Relaxed structures: BaZrO3/LaInO3 on BaZrO3(001)

Each layer is strained to the substrate's lattice, and an alloy is one ordered cell. In a superlattice, the layers' middles were held while the interfaces relaxed.

Bulk LaInO3, strained in its (001) plane, started from a⁻a⁻c⁻ tilts (LaInO3), relaxed in r2SCAN:
{"group": "C2/c", "cell": {"a": 9.989, "b": 5.947, "c": 5.947, "beta": 125.57}, "sites": [["In", "4d", 0.25, 0.25, 0.5], ["La", "4e", 0, 0.2425, 0.75], ["O", "4e", 0, 0.1532, 0.25], ["O", "8f", 0.2073, 0.4382, 0.1465]]}
